Relaxed structures: Zr4C2SO

In Zr4C2SO, a fraction x of the Zr atoms was replaced by Hf. Every composition used one cell of 16 atoms with 8 of these sites, and the atoms and the lattice relaxed.

Zr4C2SO (C2/m), relaxed in r2SCAN (VASP):
{"group": "C2/m", "cell": {"a": 5.834, "b": 3.364, "c": 11.677, "beta": 99.68}, "sites": [["C", "4i", 0.2437, 0.5, 0.2306], ["O", "2a", 0, 0, 0], ["S", "2d", 0, 0.5, 0.5], ["Zr", "4i", 0.1129, 0, 0.3377], ["Zr", "4i", 0.1252, 0.5, 0.8749]]}

Zr4C2SO (C2/m), relaxed in PBEsol (Quantum ESPRESSO):
{"group": "C2/m", "cell": {"a": 5.778, "b": 3.33, "c": 11.555, "beta": 99.7}, "sites": [["C", "4i", 0.2436, 0.5, 0.2306], ["O", "2a", 0, 0, 0], ["S", "2d", 0, 0.5, 0.5], ["Zr", "4i", 0.1129, 0, 0.3385], ["Zr", "4i", 0.1259, 0.5, 0.8765]]}

Hf2Zr2C2SO (P2/m), relaxed in PBEsol (Quantum ESPRESSO):
{"group": "P2/m", "cell": {"a": 5.749, "b": 3.313, "c": 11.486, "beta": 99.69}, "sites": [["C", "2m", 0.2564, 0, 0.7697], ["C", "2n", 0.2434, 0.5, 0.2303], ["Hf", "2m", 0.1115, 0, 0.3368], ["Hf", "2m", 0.3754, 0, 0.1251], ["O", "1a", 0, 0, 0], ["O", "1e", 0.5, 0.5, 0], ["S", "1f", 0, 0.5, 0.5], ["S", "1g", 0.5, 0, 0.5], ["Zr", "2n", 0.1265, 0.5, 0.877], ["Zr", "2n", 0.3861, 0.5, 0.6614]]}

Hf7ZrC4S2O2 (Pm), relaxed in PBEsol (Quantum ESPRESSO):
{"group": "Pm", "cell": {"a": 5.73, "b": 3.3, "c": 11.428, "beta": 99.71}, "sites": [["C", "1a", 0.2564, 0, 0.7699], ["C", "1a", 0.7464, 0, 0.2317], ["C", "1b", 0.2414, 0.5, 0.2326], ["C", "1b", 0.7568, 0.5, 0.7693], ["Hf", "1a", 0.1143, 0, 0.3382], ["Hf", "1a", 0.6246, 0, 0.8746], ["Hf", "1a", 0.8888, 0, 0.6632], ["Hf", "1b", 0.1262, 0.5, 0.8761], ["Hf", "1b", 0.3865, 0.5, 0.6625], ["Hf", "1b", 0.6105, 0.5, 0.3368], ["Hf", "1b", 0.8756, 0.5, 0.1253], ["O", "1a", 0.9868, 0, 0.9987], ["O", "1b", 0.5128, 0.5, 0.9977], ["S", "1a", 0.5011, 0, 0.5003], ["S", "1b", 0.9989, 0.5, 0.5004], ["Zr", "1a", 0.373, 0, 0.1227]]}

Hf4C2SO (C2/m), relaxed in r2SCAN (VASP):
{"group": "C2/m", "cell": {"a": 5.748, "b": 3.315, "c": 11.493, "beta": 99.69}, "sites": [["C", "4i", 0.2436, 0.5, 0.2299], ["Hf", "4i", 0.1127, 0, 0.3363], ["Hf", "4i", 0.1247, 0.5, 0.8737], ["O", "2a", 0, 0, 0], ["S", "2d", 0, 0.5, 0.5]]}

Hf4C2SO (C2/m), relaxed in PBEsol (Quantum ESPRESSO):
{"group": "C2/m", "cell": {"a": 5.719, "b": 3.296, "c": 11.416, "beta": 99.71}, "sites": [["C", "4i", 0.2434, 0.5, 0.23], ["Hf", "4i", 0.1124, 0, 0.337], ["Hf", "4i", 0.1254, 0.5, 0.8755], ["O", "2a", 0, 0, 0], ["S", "2d", 0, 0.5, 0.5]]}
